Relaxed structures: Fm-3m Cu(100) on Cmc21 Ca3Ti2O7(100)

5 cells of Cu(100) on 1 of Ca3Ti2O7(100), with [031] along [010]; the film is strained by −3.7% and −4.3% in the plane and +4.8% along its normal. The learned potential PET-MAD placed the film on the substrate, for up to three pairs of terminations. DFT then relaxed up to 6 Å on each side of the interface, with the rest of the substrate held and the rest of the film rigid, and the same atoms of each slab alone.

The interface (Ca12Cu35O28Ti8), relaxed in r2SCAN+rVV10:
83
Lattice="5.3996 0 0 0 5.4357 0 0 0 44.8" pbc="T T F"
O 3.705 0.065 7.074
O 1.698 2.784 7.074
Ca 1.457 0.459 7.285
Ca 3.951 3.181 7.286
O 5.151 1.801 8.697
O 0.252 4.52 8.698
Ti 4.054 0.261 8.93
Ti 1.35 2.978 8.928
O 2.455 1.294 9.231
O 2.946 4.013 9.232
Ca 1.363 0.009 10.893
O 4.432 0.291 10.877
Ca 4.04 2.73 10.893
O 0.969 3.008 10.878
O 2.491 1.343 12.502
O 2.909 4.061 12.502
Ti 4.052 0.228 12.797
Ti 1.348 2.946 12.797
O 5.189 1.768 13.034
O 0.211 4.486 13.034
Ca 1.393 0.407 14.509
Ca 4.006 3.125 14.509
O 3.713 0.103 14.703
O 1.687 2.821 14.703
O 1.013 0.103 16.736
O 4.387 2.821 16.736
Ca 4.093 0.407 16.93
Ca 1.306 3.125 16.93
O 2.489 1.768 18.404
O 2.911 4.486 18.404
Ti 1.352 0.228 18.642
Ti 4.048 2.946 18.642
O 5.191 1.343 18.937
O 0.209 4.061 18.937
Ca 4.061 0.001 20.544
O 1.738 0.29 20.567
Ca 1.334 2.721 20.551
O 3.662 3.015 20.568
O 5.17 1.322 22.157
O 0.223 4.042 22.183
Ti 1.326 0.256 22.495
Ti 4.062 2.969 22.499
O 2.486 1.767 22.743
O 2.904 4.478 22.758
Ca 4.058 0.455 24.143
Ca 1.329 3.168 24.151
O 0.932 0.125 24.369
O 4.469 2.776 24.371
Cu 0.639 0.328 26.417
Cu 4.833 2.597 26.455
Cu 2.717 1.479 26.786
Cu 3.784 4.751 26.822
Cu 1.667 3.626 26.885
Cu 4.386 0.937 28.495
Cu 1.06 1.998 28.518
Cu 0.021 4.195 28.541
Cu 3.294 3.082 28.599
Cu 2.17 5.299 28.594
Cu 0.558 0.386 30.429
Cu 2.727 1.472 30.421
Cu 4.893 2.557 30.431
Cu 1.644 3.639 30.422
Cu 3.808 4.742 30.424
Cu 4.346 0.929 32.298
Cu 1.106 2.016 32.298
Cu 3.266 3.103 32.298
Cu 0.026 4.19 32.298
Cu 2.186 5.277 32.298
Cu 0.566 0.386 34.144
Cu 2.726 1.473 34.144
Cu 4.886 2.56 34.144
Cu 1.646 3.647 34.144
Cu 3.806 4.735 34.144
Cu 4.344 0.928 36
Cu 1.105 2.015 36
Cu 3.264 3.102 36
Cu 0.025 4.189 36
Cu 2.184 5.276 36
Cu 0.564 0.384 37.814
Cu 2.724 1.471 37.814
Cu 4.884 2.558 37.814
Cu 1.644 3.645 37.814
Cu 3.804 4.733 37.814

The strained slab of Fm-3m Cu(100) alone (Cu35), relaxed in r2SCAN+rVV10:
35
Lattice="5.3996 0 0 0 5.4357 0 0 0 25.6" pbc="T T F"
Cu 0.566 0.397 7.223
Cu 2.726 1.484 7.223
Cu 4.885 2.571 7.223
Cu 1.645 3.659 7.223
Cu 3.806 4.745 7.223
Cu 4.345 0.941 9.055
Cu 1.106 2.028 9.055
Cu 3.266 3.115 9.054
Cu 0.026 4.202 9.055
Cu 2.186 5.289 9.054
Cu 0.566 0.397 10.929
Cu 2.726 1.484 10.929
Cu 4.886 2.571 10.929
Cu 1.646 3.659 10.929
Cu 3.806 4.746 10.929
Cu 4.346 0.941 12.801
Cu 1.106 2.028 12.801
Cu 3.266 3.115 12.801
Cu 0.026 4.202 12.801
Cu 2.186 5.289 12.801
Cu 0.566 0.398 14.647
Cu 2.726 1.485 14.647
Cu 4.886 2.572 14.647
Cu 1.646 3.659 14.647
Cu 3.806 4.746 14.647
Cu 4.344 0.94 16.503
Cu 1.105 2.027 16.503
Cu 3.264 3.114 16.503
Cu 0.025 4.201 16.503
Cu 2.184 5.288 16.503
Cu 0.564 0.396 18.317
Cu 2.724 1.483 18.317
Cu 4.884 2.57 18.317
Cu 1.644 3.657 18.317
Cu 3.804 4.745 18.317
